Relaxed structures: TaTe3

One point defect at a time was put into TaTe3: Te vacancy (site 5 of 6); Ta vacancy (site 1 of 2); Ta interstitial. The perfect cell has 32 atoms. Its lattice was held, and the atoms relaxed.

A neutral Te vacancy (site 5 of 6) in TaTe3 (P21/m), 32-atom cell, spin-polarized, relaxed in r2SCAN+D3(BJ):
31
Lattice="0 -7.4201 0 10.7126 0 0.2361 -3.493 3.7101 10.9879" pbc="T T T"
Te 4.286 -4.638 0.959
Te 4.19 -0.928 0.955
Te 0.102 -6.42 1.666
Te 0.102 -2.856 1.666
Te 8.061 -0.928 1.698
Ta 5.933 -6.554 2.276
Ta 5.933 -2.722 2.276
Ta -0.652 -0.928 3.639
Ta -0.568 -4.638 3.697
Te 4.91 -4.638 4.054
Te 4.818 -0.928 4.069
Te 1.452 -2.76 4.261
Te 1.452 0.905 4.261
Te 8.04 -2.821 4.525
Te 8.04 0.966 4.525
Te -0.772 -4.638 6.64
Te -0.804 -0.928 6.617
Te 5.792 -4.638 6.954
Te 5.804 -0.928 6.958
Te 2.392 -2.782 7.157
Te 2.392 0.926 7.157
Ta 7.876 -2.793 7.587
Ta 7.876 0.938 7.587
Ta 1.234 -0.928 8.958
Ta 1.267 2.783 8.992
Te -0.856 -2.783 9.541
Te -0.856 0.928 9.541
Te 6.938 -0.928 9.558
Te 6.948 2.783 9.551
Te 3.036 -2.75 10.282
Te 3.036 0.895 10.282

A neutral Te vacancy (site 5 of 6) in TaTe3 (P21/m), 32-atom cell, spin-polarized, relaxed in rVV10 (doubtful):
31
Lattice="0 -7.4998 0 10.8306 0 0.2638 -3.5085 3.7499 11.2317" pbc="T T T"
Te 4.319 -4.687 0.998
Te 4.234 -0.937 0.989
Te 0.147 -6.493 1.699
Te 0.147 -2.882 1.699
Te 8.162 -0.937 1.752
Ta 6 -6.619 2.34
Ta 6 -2.756 2.34
Ta -0.638 -0.937 3.711
Ta -0.566 -4.687 3.765
Te 4.952 -4.687 4.153
Te 4.864 -0.937 4.158
Te 1.491 -2.792 4.364
Te 1.491 0.917 4.364
Te 8.134 -2.851 4.641
Te 8.134 0.976 4.641
Te -0.763 -4.687 6.785
Te -0.796 -0.937 6.762
Te 5.856 -4.687 7.11
Te 5.865 -0.937 7.116
Te 2.458 -2.811 7.341
Te 2.458 0.936 7.341
Ta 7.959 -2.823 7.786
Ta 7.959 0.948 7.786
Ta 1.275 -0.937 9.172
Ta 1.311 2.812 9.207
Te -0.863 -2.813 9.757
Te 7 -0.937 9.801
Te -0.863 0.938 9.757
Te 7.005 2.812 9.792
Te 3.11 -2.776 10.527
Te 3.11 0.901 10.527

A neutral Ta vacancy (site 1 of 2) in TaTe3 (P21/m), 32-atom cell, relaxed in r2SCAN+D3(BJ):
31
Lattice="0 -7.4201 0 10.7126 0 0.2361 -3.493 3.7101 10.9879" pbc="T T T"
Te 4.23 -4.638 0.997
Te 4.294 -0.928 1.002
Te 0.407 -6.731 1.622
Te 0.407 -2.544 1.622
Te 8.011 -4.638 1.659
Te 8.034 -0.928 1.74
Ta 6.006 -6.464 2.32
Ta 6.006 -2.811 2.32
Ta -0.77 -0.928 3.68
Te 4.79 -4.638 4.095
Te 1.393 -2.703 4.123
Te 4.88 -0.928 4.106
Te 1.393 0.848 4.123
Te 8.02 -2.85 4.618
Te 8.02 0.995 4.618
Te -0.823 -0.928 6.611
Te -0.761 -4.638 6.677
Te 5.763 -4.638 6.981
Te 5.805 -0.928 6.961
Te 2.335 -2.795 7.151
Te 2.335 0.94 7.151
Ta 7.857 -2.802 7.61
Ta 7.857 0.947 7.61
Ta 1.235 -0.928 8.948
Ta 1.211 2.783 8.973
Te -0.865 -2.777 9.545
Te -0.865 0.922 9.545
Te 6.96 -0.928 9.594
Te 6.921 2.783 9.587
Te 3.027 -2.758 10.185
Te 3.027 0.903 10.185

A neutral Ta vacancy (site 1 of 2) in TaTe3 (P21/m), 32-atom cell, relaxed in rVV10:
31
Lattice="0 -7.4998 0 10.8306 0 0.2638 -3.5085 3.7499 11.2317" pbc="T T T"
Te 4.262 -4.687 1.027
Te 4.318 -0.937 1.048
Te 0.421 -6.707 1.682
Te 8.133 -4.687 1.704
Te 0.421 -2.668 1.682
Te 8.155 -0.937 1.786
Ta 6.077 -6.534 2.373
Ta 6.077 -2.841 2.373
Ta -0.737 -0.937 3.739
Te 4.842 -4.687 4.182
Te 1.442 -2.753 4.239
Te 4.923 -0.937 4.189
Te 1.442 0.878 4.239
Te 8.126 -2.88 4.739
Te 8.126 1.005 4.739
Te -0.761 -4.687 6.819
Te -0.817 -0.937 6.751
Te 5.825 -4.687 7.143
Te 5.862 -0.937 7.122
Te 2.398 -2.824 7.331
Te 2.398 0.949 7.331
Ta 7.946 -2.832 7.798
Ta 7.946 0.957 7.798
Ta 1.279 -0.937 9.161
Ta 1.246 2.812 9.187
Te -0.866 -2.808 9.755
Te 7.008 -0.937 9.814
Te -0.866 0.933 9.755
Te 6.983 2.812 9.823
Te 3.084 -2.795 10.446
Te 3.084 0.92 10.446

A neutral Ta interstitial in TaTe3 (P21/m), 32-atom cell, relaxed in r2SCAN+D3(BJ):
33
Lattice="0 -7.4201 0 10.7126 0 0.2361 -3.493 3.7101 10.9879" pbc="T T T"
Te 4.242 -4.582 1.076
Te 4.242 -0.871 1.076
Te 0.332 -6.436 1.693
Te 0.359 -2.726 1.691
Te 8.133 -4.58 1.754
Te 8.133 -0.873 1.754
Ta 6.069 -6.436 2.303
Ta 6.072 -2.726 2.326
Ta -0.604 -4.57 3.665
Ta -0.604 -0.883 3.665
Te 4.792 -4.595 4.037
Te 4.792 -0.858 4.037
Te 1.499 0.984 4.18
Te 1.466 -2.726 4.311
Te 8.096 0.984 4.644
Te 8.097 -2.726 4.653
Te -0.744 -4.585 6.666
Te -0.744 -0.868 6.666
Te 5.886 -4.521 6.792
Te 5.886 -0.932 6.792
Te 2.45 -2.726 7.193
Te 2.553 0.984 7.196
Ta 7.917 0.984 7.647
Ta 7.942 -2.726 7.661
Ta 5.053 0.984 8.485
Ta 1.323 -0.869 8.993
Ta 1.323 2.836 8.993
Te -0.753 0.984 9.538
Te -0.777 -2.726 9.572
Te 6.934 -0.818 9.678
Te 6.934 2.785 9.678
Te 3.072 -2.726 10.328
Te 3.034 0.984 10.4

A neutral Ta interstitial in TaTe3 (P21/m), 32-atom cell, relaxed in rVV10:
33
Lattice="0 -7.4998 0 10.8306 0 0.2638 -3.5085 3.7499 11.2317" pbc="T T T"
Te 4.254 -4.633 1.095
Te 4.254 -0.879 1.095
Te 0.371 -6.506 1.736
Te 0.396 -2.756 1.728
Te 8.23 -4.629 1.816
Te 8.23 -0.882 1.816
Ta 6.113 -6.506 2.354
Ta 6.112 -2.756 2.376
Ta -0.598 -4.616 3.742
Ta -0.598 -0.895 3.742
Te 4.816 -4.643 4.105
Te 4.816 -0.868 4.105
Te 1.529 0.994 4.295
Te 1.507 -2.756 4.416
Te 8.183 -2.756 4.78
Te 8.184 0.994 4.777
Te -0.734 -4.63 6.81
Te -0.734 -0.881 6.81
Te 5.966 -4.571 6.96
Te 5.966 -0.94 6.96
Te 2.539 -2.756 7.363
Te 2.603 0.994 7.364
Ta 8.042 -2.756 7.88
Ta 8.022 0.994 7.861
Ta 5.13 0.994 8.708
Ta 1.378 -0.891 9.19
Ta 1.378 2.879 9.19
Te -0.765 -2.756 9.785
Te -0.732 0.994 9.754
Te 7.025 -0.824 9.945
Te 7.025 2.813 9.945
Te 3.147 -2.756 10.574
Te 3.086 0.994 10.646
